Relaxed structures from a DFT study of interstitial H in amorphous In-Ga-Zn oxide (In:Ga:Zn = 3:1:2)

They can include metastable forms and reference structures, such as a clean host or a free molecule. Learned potentials proposed many of the starting structures, and made any amorphous part.

A periodic cell (Ga12HIn36O96Zn24, charge -1), relaxed in r2SCAN:
169
Lattice="12.8884 0 0 0 12.8884 0 0 0 12.8884" pbc="T T T"
Zn 3.476 1.209 0.12
In 9.162 5.157 0.094
In 0.577 12.348 0.132
In 1.362 5.568 0.161
O 9.818 10.371 0.208
O 9.077 0.347 0.296
O 10.595 7.004 0.438
O 4.361 2.905 0.491
In 6.491 3.028 0.489
O 12.773 9.865 0.465
O 8.598 2.849 0.692
O 4.799 10.43 1.142
O 1.946 1.027 1.229
O 0.495 7.195 1.3
O 7.955 7.559 1.376
Zn 11.247 10.762 1.42
Ga 5.663 12.221 1.418
In 6.432 9.123 1.488
In 0.307 2.396 1.565
O 0.241 4.516 1.582
Zn 6.442 6.045 1.599
O 5.05 7.43 1.558
O 7.358 11.372 1.602
In 1.484 9.063 1.694
O 6.535 1.111 1.865
Ga 8.411 1.361 1.905
O 12.391 12.382 1.909
O 9.797 5.117 2.078
In 11.718 6.053 2.142
O 2.193 10.997 2.144
O 11.121 2.179 2.166
O 6.082 4.217 2.237
Zn 4.195 3.688 2.385
O 2.96 5.107 2.691
Zn 2.914 0.954 2.949
O 4.621 12.46 2.972
O 9.183 0.234 3.157
In 8.887 6.876 3.19
In 4.012 10.385 3.233
O 10.512 10.862 3.211
Zn 11.092 0.362 3.292
O 2.858 8.506 3.285
O 8.21 2.651 3.422
O 6.077 9.724 3.444
In 8.416 11.068 3.441
O 1.108 2.513 3.462
O 10.871 7.392 3.527
In 0.751 11.676 3.545
In 10.194 3.574 3.611
O 6.843 6.523 3.617
O 0.172 9.619 3.574
In 3.89 6.658 3.719
O 4.136 2.274 3.764
In 1.207 4.614 3.824
In 5.813 0.981 3.918
O 11.963 4.915 4.095
In 6.984 4.255 4.209
O 8.728 9.026 4.181
O 2.219 0.026 4.484
O 8.955 5.086 4.53
In 10.999 9.305 4.453
O 12.39 0.066 4.784
O 1.785 6.493 4.754
In 6.758 8.354 4.835
O 7.351 12.291 4.817
Zn 8.479 1.22 4.855
O 5.074 4.739 4.975
In 1.345 8.609 5.001
O 10.171 2.065 5.22
O 3.747 10.365 5.315
In 0.978 1.767 5.383
Zn 11.292 6.299 5.362
O 6.64 1.998 5.54
O 4.824 7.458 5.462
Zn 3.818 3.367 5.56
O 1.931 3.838 5.724
O 12.166 8.047 5.835
O 1.147 10.569 6.197
Zn 8.957 5.761 6.328
In 3.01 12.019 6.277
Ga 6.699 11.569 6.416
O 7.479 7.164 6.453
Zn 4.16 8.947 6.528
O 6.546 9.762 6.46
O 10.888 10.517 6.468
O 5.183 12.61 6.624
O 12.508 2.8 6.725
O 7.413 4.514 6.747
In 5.726 5.836 6.73
In 2.133 5.945 6.739
In 12.58 12.023 6.738
Ga 10.802 2.144 6.912
O 2.265 8.12 6.898
O 1.456 0.516 7.004
Ga 5.64 1.485 7.025
O 3.935 2.104 7.087
Zn 11.206 8.761 7.369
O 3.898 5.263 7.524
Zn 9.751 11.735 7.465
O 11.091 0.435 7.658
H 9.559 7.206 7.694
O 7.901 12.058 7.731
O 0.519 5.501 7.963
In 7.113 8.482 8.048
O 9.66 3.011 8.055
Ga 0.393 3.683 8.13
In 1.166 9.467 8.059
Ga 7.886 3.511 8.171
O 9.512 7.996 8.302
O 4.7 9.071 8.424
O 6.555 2.222 8.485
O 3.048 11.82 8.475
In 2.708 1.21 8.637
O 0.009 11.185 8.728
O 6.187 6.654 8.825
O 12.389 8.485 8.927
O 1.994 3.243 9.08
Zn 3.266 4.751 9.289
Zn 4.452 7.36 9.401
Ga 3.832 10.413 9.356
O 12.179 3.134 9.541
Zn 12.752 6.524 9.47
O 10.071 11.525 9.459
O 10.927 5.824 9.617
Zn 8.095 11.324 9.576
O 7.567 9.495 9.71
In 11.493 0.367 9.806
O 0.884 0.798 9.846
O 8.091 4.337 9.813
O 2.791 6.594 9.755
O 2.184 9.638 9.889
In 10.24 3.832 10.002
Ga 9.877 7.215 10.013
O 4.337 1.152 10.073
Ga 5.593 2.505 10.078
In 11.534 10.228 10.129
Zn 1.344 11.759 10.167
O 4.917 4.217 10.403
O 10.058 1.619 10.739
In 6.725 5.762 10.698
In 0.732 2.567 10.926
Zn 2.111 7.961 10.941
O 4.814 10.747 10.851
Zn 6.195 9.337 11.038
Zn 5.48 12.645 11.032
O 10.651 8.59 11.052
O 8.567 6.827 11.247
O 7.477 12.166 11.229
O 12.238 11.849 11.279
Zn 8.304 1.066 11.366
O 0.511 6.828 11.361
O 5.349 7.558 11.353
O 6.663 2.047 11.484
O 2.222 11.937 11.89
Zn 3.771 4.14 12.02
O 1.843 3.708 12.138
O 10.626 4.051 12.059
In 12.186 8.048 12.53
O 7.345 9.666 12.536
O 12.568 1.589 12.566
Zn 3.569 10.754 12.566
O 7.025 5.086 12.704
O 3.348 5.875 12.697
In 9.06 8.429 12.668
O 2.8 8.727 12.697
Ga 4.184 7.466 12.826
O 4.812 12.808 12.811
In 10.502 2.076 12.873
Ga 8.335 11.455 12.851

A periodic cell (Ga12HIn36O96Zn24, charge -1), relaxed in HSE06:
169
Lattice="12.8884 0 0 0 12.8884 0 0 0 12.8884" pbc="T T T"
Zn 3.501 1.236 0.146
In 9.185 5.161 0.1
In 1.316 5.575 0.094
In 0.567 12.406 0.116
O 9.796 10.358 0.206
O 9.081 0.336 0.311
O 10.57 6.992 0.421
O 4.385 2.928 0.491
In 6.511 3.042 0.482
O 12.748 9.833 0.459
O 8.604 2.828 0.698
O 4.794 10.438 1.142
O 1.956 1.064 1.243
O 0.475 7.19 1.28
O 7.954 7.578 1.384
Zn 11.243 10.759 1.399
Ga 5.66 12.213 1.426
In 6.417 9.123 1.49
In 0.314 2.421 1.583
O 0.262 4.525 1.557
Zn 6.45 6.066 1.594
O 5.038 7.433 1.558
O 7.355 11.363 1.613
In 1.45 9.073 1.681
O 6.539 1.1 1.884
Ga 8.409 1.353 1.914
O 12.399 12.377 1.889
O 9.821 5.115 2.074
O 2.184 10.993 2.145
O 11.132 2.188 2.165
O 6.103 4.229 2.217
In 11.731 6.051 2.151
Zn 4.228 3.687 2.402
O 2.998 5.085 2.791
Zn 2.937 0.92 2.958
O 4.626 12.451 2.982
O 9.189 0.242 3.177
In 8.896 6.875 3.185
In 3.993 10.384 3.226
O 10.509 10.857 3.194
Zn 11.102 0.368 3.279
O 2.807 8.527 3.267
O 8.219 2.654 3.421
O 6.017 9.672 3.436
In 8.433 11.076 3.435
O 1.074 2.534 3.49
O 10.862 7.409 3.492
In 0.746 11.681 3.53
In 10.197 3.583 3.615
O 6.868 6.526 3.605
O 0.167 9.642 3.573
In 3.836 6.726 3.682
O 4.157 2.248 3.759
In 5.829 0.958 3.926
In 1.213 4.619 3.854
O 11.976 4.934 4.077
In 7.008 4.272 4.167
O 8.71 9.046 4.171
In 10.99 9.306 4.428
O 2.206 0.016 4.486
O 8.945 5.078 4.509
O 12.397 0.061 4.78
O 1.758 6.514 4.754
In 6.751 8.34 4.823
O 7.338 12.251 4.797
Zn 8.49 1.239 4.862
O 5.167 4.645 5.044
In 1.311 8.623 5.004
O 10.181 2.091 5.236
O 3.715 10.358 5.302
In 0.974 1.758 5.386
Zn 11.278 6.307 5.387
O 4.804 7.423 5.415
Zn 3.836 3.325 5.544
O 6.668 1.921 5.56
O 1.96 3.846 5.733
O 12.163 8.082 5.799
O 1.138 10.575 6.212
Zn 8.971 5.757 6.326
In 3.004 12.005 6.276
O 7.442 7.163 6.447
O 6.513 9.74 6.449
Ga 6.692 11.545 6.399
Zn 4.151 8.921 6.496
O 10.891 10.535 6.452
O 5.18 12.584 6.638
O 12.527 2.794 6.737
In 5.754 5.804 6.725
In 2.151 5.959 6.717
In 12.58 12.023 6.734
O 7.46 4.524 6.807
Ga 10.816 2.153 6.925
O 2.24 8.131 6.886
O 1.471 0.515 6.995
Ga 5.661 1.452 7.045
O 3.965 2.09 7.1
Zn 11.192 8.768 7.338
Zn 9.758 11.74 7.465
O 3.91 5.368 7.553
O 11.107 0.437 7.663
H 9.562 7.235 7.693
O 7.9 12.025 7.71
O 0.563 5.508 7.962
In 7.083 8.472 8.036
O 9.678 2.982 8.094
Ga 0.418 3.694 8.126
In 1.156 9.475 8.053
Ga 7.907 3.498 8.207
O 9.503 8.014 8.301
O 4.668 9.049 8.408
O 6.566 2.216 8.501
O 3.046 11.815 8.471
In 2.719 1.206 8.628
O 0 11.19 8.727
O 6.207 6.647 8.843
O 12.378 8.502 8.9
O 2.01 3.225 9.057
Zn 3.269 4.744 9.283
Ga 3.824 10.398 9.342
Zn 12.731 6.532 9.443
Zn 4.452 7.327 9.382
O 10.072 11.515 9.456
O 12.206 3.2 9.552
O 10.914 5.841 9.633
Zn 8.09 11.313 9.569
O 7.517 9.5 9.682
In 11.482 0.343 9.807
O 0.872 0.808 9.841
O 8.115 4.327 9.844
O 2.815 6.57 9.841
O 2.17 9.64 9.872
In 10.26 3.844 10.011
Ga 9.871 7.241 10.006
O 4.348 1.145 10.062
Ga 5.597 2.5 10.089
In 11.538 10.228 10.118
Zn 1.342 11.767 10.163
O 4.921 4.208 10.414
In 6.75 5.765 10.699
O 10.088 1.603 10.762
O 4.793 10.736 10.842
In 0.73 2.566 10.912
Zn 2.099 7.977 10.942
O 10.656 8.607 11.046
Zn 6.18 9.32 11.042
Zn 5.467 12.627 11.04
O 8.559 6.864 11.231
O 7.483 12.162 11.23
O 0.485 6.851 11.35
O 12.234 11.846 11.275
Zn 8.312 1.062 11.389
O 5.342 7.54 11.375
O 6.673 2.056 11.492
O 2.196 11.935 11.902
Zn 3.773 4.175 12.035
O 1.839 3.742 12.071
O 10.615 4.038 12.064
In 12.153 8.036 12.531
O 7.327 9.662 12.543
O 12.583 1.612 12.581
Zn 3.552 10.748 12.566
O 7.068 5.093 12.7
In 9.04 8.428 12.669
O 2.791 8.726 12.702
O 3.318 5.87 12.787
Ga 4.164 7.457 12.829
O 4.814 12.815 12.823
In 10.509 2.075 12.883
Ga 8.323 11.447 12.855

A periodic cell (Ga12HIn36O96Zn24, charge -1), relaxed in r2SCAN:
169
Lattice="12.8884 0 0 0 12.8884 0 0 0 12.8884" pbc="T T T"
In 10.506 2.117 0.039
O 3.377 5.809 0.046
Ga 4.214 7.393 0.012
In 0.6 12.364 0.127
Zn 3.547 1.234 0.157
In 9.191 5.231 0.189
O 9.787 10.334 0.185
O 9.091 0.291 0.289
O 10.578 6.976 0.352
O 12.699 9.866 0.419
O 4.427 2.92 0.536
In 6.552 3.051 0.566
O 8.63 2.804 0.914
O 0.508 7.23 1.122
O 4.82 10.44 1.101
O 1.958 1.071 1.18
O 0.26 4.548 1.403
Zn 11.205 10.786 1.38
Ga 5.672 12.242 1.417
In 0.334 2.454 1.521
O 7.999 7.594 1.458
In 6.435 9.114 1.483
In 1.411 9.096 1.609
O 7.375 11.4 1.619
Zn 6.565 6.032 1.748
O 5.092 7.375 1.678
Ga 8.402 1.195 1.838
O 12.358 12.406 1.873
O 6.549 1.124 2.004
In 11.798 6.141 2.021
O 2.125 11.039 2.035
O 11.187 2.221 2.161
O 9.833 5.228 2.228
O 6.141 4.2 2.347
Zn 4.272 3.654 2.43
O 3.049 5.062 2.757
Zn 2.855 1.023 2.943
O 4.542 12.451 2.906
O 2.806 8.548 3.128
In 3.951 10.4 3.133
O 10.488 10.966 3.191
O 9.153 0.385 3.27
Zn 11.087 0.407 3.269
In 9.068 7.03 3.321
O 11.053 7.683 3.281
O 1.141 2.523 3.448
O 6.004 9.7 3.418
In 8.42 11.119 3.48
In 0.728 11.746 3.499
In 3.826 6.756 3.595
O 0.208 9.709 3.614
In 10.392 3.754 3.687
O 4.126 2.24 3.809
In 1.316 4.627 3.795
O 7.119 6.375 3.76
O 8.449 3.014 3.856
O 12.177 5.078 3.905
In 5.708 0.817 4.062
O 8.719 9.08 4.255
In 6.926 4.243 4.388
O 2.192 0.03 4.451
In 11.07 9.471 4.492
O 1.763 6.599 4.704
O 12.358 0.12 4.794
In 6.706 8.352 4.787
O 7.198 12.203 4.757
Zn 8.446 1.383 4.929
In 1.509 8.775 4.98
H 10.832 2.673 5.066
O 5.037 4.694 5.123
O 9.781 5.824 5.087
Zn 11.596 6.519 5.053
O 3.485 10.243 5.207
O 4.761 7.457 5.329
In 0.905 1.777 5.388
O 6.571 2.047 5.52
Zn 3.784 3.278 5.548
O 1.944 3.901 5.731
O 12.089 8.146 5.888
O 9.598 0.791 6.239
O 1.065 10.611 6.24
In 2.921 11.972 6.245
O 6.286 9.749 6.431
Ga 6.574 11.545 6.38
O 5.086 12.704 6.364
O 7.244 7.253 6.454
Zn 4.212 8.955 6.488
O 10.792 10.584 6.505
O 12.462 2.833 6.704
O 7.49 4.626 6.719
In 2.085 5.969 6.671
Zn 8.846 6.189 6.681
In 5.666 5.846 6.767
In 12.512 12.04 6.807
Ga 10.763 2.029 6.94
O 2.242 8.142 6.908
O 1.501 0.545 6.987
Ga 5.646 1.515 7.042
O 3.986 2.216 7.202
Zn 9.613 12.07 7.338
Zn 10.897 8.734 7.356
O 3.833 5.598 7.697
O 7.686 11.926 7.765
O 11.467 0.574 7.925
O 9.737 3.139 8.016
O 0.517 5.505 7.958
In 1.022 9.399 8.031
Ga 7.943 3.546 8.124
Ga 0.348 3.676 8.137
O 9.346 7.713 8.079
In 7.054 8.521 8.071
O 4.67 8.965 8.426
O 3.156 11.785 8.402
O 6.627 2.24 8.466
In 2.75 1.173 8.644
O 0.021 11.135 8.773
O 6.205 6.634 8.859
O 12.219 8.478 8.854
O 1.977 3.218 9.029
Zn 4.362 7.192 9.233
Zn 3.209 4.688 9.341
Ga 3.8 10.336 9.317
Zn 12.638 6.546 9.397
O 10 11.639 9.379
O 12.196 3.17 9.609
O 10.865 5.825 9.634
Zn 8.071 11.282 9.564
O 8.085 4.353 9.786
Ga 9.741 7.221 9.844
O 7.586 9.438 9.76
O 2.147 9.587 9.831
O 1.052 0.749 9.933
In 11.496 0.408 9.953
O 4.455 1.117 10.024
In 10.229 3.849 10.038
In 11.403 10.269 10.034
Ga 5.684 2.5 10.094
O 2.895 6.456 10.105
Zn 1.309 11.681 10.194
O 4.948 4.191 10.413
In 6.715 5.751 10.742
O 10.035 1.669 10.804
O 4.788 10.673 10.822
In 0.798 2.544 10.906
Zn 2.132 7.986 10.95
O 10.543 8.606 10.951
Zn 6.156 9.244 11.038
Zn 5.449 12.559 10.985
O 8.533 6.834 11.205
O 0.464 6.888 11.248
O 7.459 12.152 11.224
O 12.191 11.828 11.3
Zn 8.3 1.032 11.356
O 6.756 2.139 11.528
O 5.434 7.481 11.505
O 2.211 11.829 11.895
O 1.933 3.74 12.027
O 10.564 4.071 12.119
Zn 3.857 4.18 12.062
In 12.111 8.09 12.396
O 12.571 1.596 12.529
O 7.309 9.666 12.535
Zn 3.565 10.667 12.54
In 9.011 8.403 12.611
O 2.849 8.684 12.706
O 7.092 5.088 12.793
In 1.341 5.597 12.836
Ga 8.3 11.405 12.824
O 4.894 12.864 12.789

A periodic cell (Ga12HIn36O96Zn24, charge -1), relaxed in HSE06:
169
Lattice="12.8884 0 0 0 12.8884 0 0 0 12.8884" pbc="T T T"
In 10.512 2.131 0.04
Ga 4.196 7.366 0.015
O 3.338 5.798 0.082
In 0.579 12.43 0.109
Zn 3.578 1.272 0.191
In 9.206 5.251 0.206
O 9.763 10.317 0.184
O 9.088 0.252 0.277
O 10.565 6.976 0.342
O 12.671 9.829 0.417
O 4.453 2.95 0.562
In 6.575 3.072 0.592
O 8.632 2.752 0.944
O 0.506 7.226 1.094
O 4.817 10.434 1.108
O 1.969 1.1 1.187
O 0.236 4.555 1.337
Zn 11.2 10.774 1.365
Ga 5.656 12.226 1.428
In 0.365 2.488 1.497
O 8 7.602 1.473
In 6.415 9.096 1.49
In 1.399 9.099 1.583
O 7.37 11.401 1.626
O 5.081 7.359 1.676
Ga 8.389 1.12 1.81
Zn 6.578 6.04 1.769
O 12.364 12.391 1.859
O 6.546 1.105 2.015
In 11.815 6.158 2.013
O 11.223 2.207 2.082
O 2.126 11.017 2.053
O 9.864 5.228 2.228
O 6.178 4.202 2.372
Zn 4.31 3.661 2.474
O 3.074 5.051 2.835
O 4.549 12.439 2.926
Zn 2.862 1.02 2.965
O 2.772 8.552 3.114
In 3.934 10.395 3.131
O 11.05 7.701 3.25
O 10.476 10.957 3.177
O 9.161 0.407 3.279
Zn 11.104 0.441 3.262
In 9.082 7.034 3.335
O 5.958 9.651 3.413
O 1.126 2.544 3.452
In 8.429 11.113 3.471
In 0.722 11.738 3.482
In 10.46 3.722 3.624
In 3.796 6.796 3.574
O 0.204 9.719 3.623
O 4.144 2.222 3.824
In 1.33 4.63 3.839
O 7.141 6.384 3.772
O 12.206 5.112 3.873
O 8.524 3.099 3.974
In 5.726 0.8 4.071
O 8.7 9.087 4.247
O 2.168 0.017 4.441
In 6.964 4.275 4.408
In 11.076 9.477 4.467
O 1.753 6.614 4.717
O 7.201 12.165 4.739
O 12.361 0.092 4.796
H 11.067 2.547 4.808
In 6.702 8.343 4.787
Zn 8.503 1.418 4.948
Zn 11.606 6.536 5.035
In 1.496 8.79 4.979
O 9.789 5.908 5.11
O 5.099 4.635 5.188
O 3.454 10.239 5.195
O 4.752 7.433 5.305
In 0.85 1.763 5.368
O 6.619 1.994 5.524
Zn 3.783 3.263 5.562
O 1.944 3.908 5.755
O 12.073 8.177 5.864
In 2.906 11.973 6.229
O 9.674 0.823 6.26
O 1.056 10.62 6.256
O 5.091 12.704 6.346
O 6.266 9.742 6.424
Ga 6.558 11.531 6.357
O 7.207 7.262 6.468
Zn 4.2 8.94 6.46
O 10.797 10.61 6.494
O 12.424 2.841 6.696
In 2.09 5.989 6.671
Zn 8.835 6.225 6.697
O 7.514 4.652 6.769
In 5.672 5.831 6.787
In 12.519 12.048 6.826
O 2.222 8.154 6.896
O 1.505 0.564 6.965
Ga 5.681 1.503 7.043
Ga 10.791 2.008 7.073
O 4.026 2.204 7.21
Zn 10.885 8.746 7.333
Zn 9.586 12.036 7.274
O 3.827 5.631 7.702
O 7.683 11.925 7.73
O 0.509 5.525 7.929
O 11.535 0.579 8.013
In 1.021 9.409 8.025
O 9.731 3.13 8.074
Ga 0.354 3.697 8.11
O 9.333 7.749 8.085
In 7 8.519 8.075
Ga 7.943 3.565 8.162
O 4.657 8.951 8.41
O 3.181 11.771 8.359
O 6.642 2.25 8.476
In 2.789 1.178 8.621
O 12.212 8.493 8.828
O 0.021 11.128 8.782
O 6.199 6.626 8.878
O 1.972 3.23 8.978
Zn 4.345 7.178 9.216
Zn 3.206 4.686 9.343
Ga 3.794 10.329 9.295
Zn 12.612 6.555 9.372
O 9.98 11.596 9.363
Zn 8.039 11.284 9.541
O 12.203 3.224 9.598
O 10.839 5.852 9.634
O 7.528 9.454 9.74
O 8.088 4.367 9.819
Ga 9.723 7.254 9.841
O 2.15 9.575 9.803
In 11.322 0.338 10.003
O 1.236 0.754 9.976
O 4.503 1.102 9.995
In 11.415 10.251 10.014
Ga 5.691 2.502 10.104
In 10.237 3.884 10.053
O 2.908 6.445 10.142
Zn 1.295 11.702 10.196
O 4.942 4.182 10.426
O 9.995 1.681 10.837
In 6.722 5.761 10.758
O 4.761 10.661 10.814
In 0.795 2.528 10.855
Zn 2.127 7.992 10.942
O 10.549 8.618 10.948
Zn 5.425 12.543 10.994
Zn 6.136 9.233 11.052
O 0.448 6.902 11.228
O 8.517 6.876 11.198
O 7.449 12.141 11.221
O 12.158 11.838 11.289
Zn 8.257 1.034 11.412
O 5.438 7.46 11.536
O 6.741 2.164 11.559
O 2.139 11.744 11.93
O 1.92 3.749 11.963
O 10.532 4.071 12.122
Zn 3.844 4.186 12.078
In 12.096 8.075 12.39
O 12.585 1.605 12.503
Zn 3.551 10.651 12.548
In 8.999 8.401 12.626
O 7.29 9.651 12.552
O 2.847 8.665 12.707
O 7.13 5.093 12.81
In 1.316 5.593 12.779
Ga 8.276 11.377 12.819
O 4.872 12.852 12.803

A periodic cell (Ga12HIn36O96Zn24, charge -1), relaxed in r2SCAN:
169
Lattice="12.8884 0 0 0 12.8884 0 0 0 12.8884" pbc="T T T"
In 10.456 2.17 0.045
In 9.178 5.42 0.038
O 9.751 10.427 0.13
In 0.568 12.42 0.069
O 9.07 0.307 0.198
Zn 3.567 1.338 0.201
O 3.357 5.8 0.151
O 10.53 7.139 0.425
O 12.67 9.907 0.387
O 4.451 3.007 0.558
In 6.585 3.08 0.559
O 8.619 2.755 1.084
O 0.442 7.226 1.144
O 4.757 10.471 1.069
O 1.958 1.106 1.168
O 7.922 7.676 1.283
Zn 11.178 10.903 1.326
In 6.362 9.154 1.405
Ga 5.597 12.263 1.394
In 0.295 2.44 1.535
O 0.328 4.553 1.457
O 5.087 7.368 1.643
In 1.346 9.102 1.616
O 7.345 11.494 1.582
Zn 6.585 6.022 1.691
Ga 8.327 1.038 1.753
O 12.338 12.494 1.82
O 6.491 1.136 1.98
In 11.755 6.084 2.046
O 2.109 11.016 2.022
O 11.137 2.299 2.149
O 9.722 5.327 2.117
O 6.214 4.213 2.365
Zn 4.335 3.707 2.491
O 4.532 12.445 2.922
Zn 2.819 1.073 2.967
O 3.058 5.06 2.952
In 9.047 7.246 3.012
In 3.896 10.407 3.125
O 10.449 10.909 3.127
O 2.721 8.487 3.166
O 9.088 0.401 3.27
In 3.945 6.809 3.432
O 5.949 9.668 3.35
In 8.404 11.105 3.415
In 0.665 11.786 3.429
Zn 11.03 0.753 3.503
O 1.112 2.494 3.461
O 11.024 7.541 3.472
In 10.092 3.729 3.576
O 0.158 9.732 3.552
O 7.238 6.461 3.68
O 4.141 2.241 3.804
In 1.193 4.609 3.772
O 11.953 4.896 3.85
In 5.721 0.821 4.041
O 8.69 9.089 4.169
O 2.154 0.012 4.415
In 7.218 4.232 4.355
In 11.049 9.483 4.483
In 6.695 8.318 4.722
O 12.35 0.086 4.809
O 1.154 6.557 4.789
O 7.226 12.152 4.761
O 10.351 2.162 4.972
In 1.396 8.772 4.963
Zn 8.542 1.096 5.092
O 5.286 4.607 5.129
Zn 11.926 6.489 5.112
O 3.447 10.263 5.171
O 4.74 7.38 5.259
In 0.844 1.804 5.415
O 6.755 2.039 5.398
Zn 3.841 3.367 5.492
O 1.985 3.943 5.687
O 12.123 8.294 5.9
O 10.465 5.692 6.158
O 1.07 10.621 6.238
In 2.904 11.987 6.207
O 6.086 9.693 6.26
Ga 6.528 11.46 6.334
O 7.304 7.325 6.44
Zn 4.166 8.916 6.404
O 5.174 12.754 6.372
O 10.77 10.616 6.486
H 10.703 4.853 6.577
In 2.054 5.953 6.619
O 12.399 2.914 6.656
In 5.728 5.847 6.746
O 7.575 4.701 6.811
O 2.251 8.125 6.832
In 12.496 12.021 6.787
O 9.088 0.782 6.865
Ga 10.62 1.987 6.865
Zn 8.838 6.272 6.924
O 1.552 0.595 6.963
Ga 5.757 1.602 6.954
O 4.089 2.282 7.142
Zn 10.918 8.763 7.361
Zn 9.531 11.903 7.384
O 3.835 5.663 7.649
O 7.686 11.168 7.728
O 11.529 0.631 7.826
O 9.825 3.265 7.991
O 0.546 5.508 7.996
In 7.055 8.728 7.994
In 1.02 9.388 7.992
Ga 0.323 3.67 8.111
O 9.341 7.88 8.13
Ga 8.014 3.552 8.153
O 4.688 9.002 8.383
O 3.159 11.813 8.371
O 6.679 2.258 8.451
In 2.813 1.242 8.579
O 6.227 6.695 8.82
O 0.032 11.151 8.753
O 12.239 8.5 8.873
O 1.991 3.245 8.97
Zn 4.361 7.21 9.122
Zn 3.199 4.727 9.299
Ga 3.797 10.353 9.268
Zn 12.628 6.566 9.385
O 9.996 11.658 9.388
O 12.21 3.168 9.618
O 10.849 5.89 9.669
Zn 8.116 11.149 9.654
O 8.106 4.363 9.823
Ga 9.735 7.305 9.84
O 2.161 9.569 9.768
In 11.481 0.493 9.862
O 1.102 0.796 9.882
O 7.614 9.3 9.861
O 4.473 1.16 9.987
In 10.262 3.894 10.04
Ga 5.704 2.536 10.069
In 11.446 10.331 10.055
Zn 1.346 11.748 10.107
O 2.99 6.471 10.158
O 4.952 4.22 10.387
In 6.697 5.786 10.69
O 10.029 1.728 10.779
O 4.754 10.693 10.797
In 0.835 2.554 10.893
Zn 2.121 7.997 10.907
O 10.552 8.667 10.943
Zn 6.086 9.248 11.012
Zn 5.398 12.585 10.96
O 7.422 12.2 11.144
Zn 8.294 1.063 11.241
O 8.558 6.842 11.223
O 0.462 6.903 11.253
O 12.155 11.944 11.257
O 6.765 2.169 11.519
O 5.467 7.487 11.56
O 2.154 11.805 11.848
O 1.952 3.806 11.964
Zn 3.874 4.236 12.047
O 10.533 4.122 12.138
In 12.101 8.113 12.4
O 12.549 1.674 12.519
In 8.968 8.541 12.491
O 7.244 9.776 12.497
Zn 3.499 10.667 12.512
O 2.813 8.674 12.694
O 4.845 0.019 12.764
O 7.078 5.104 12.757
In 1.324 5.616 12.833
Ga 8.242 11.461 12.763
Ga 4.173 7.383 12.858
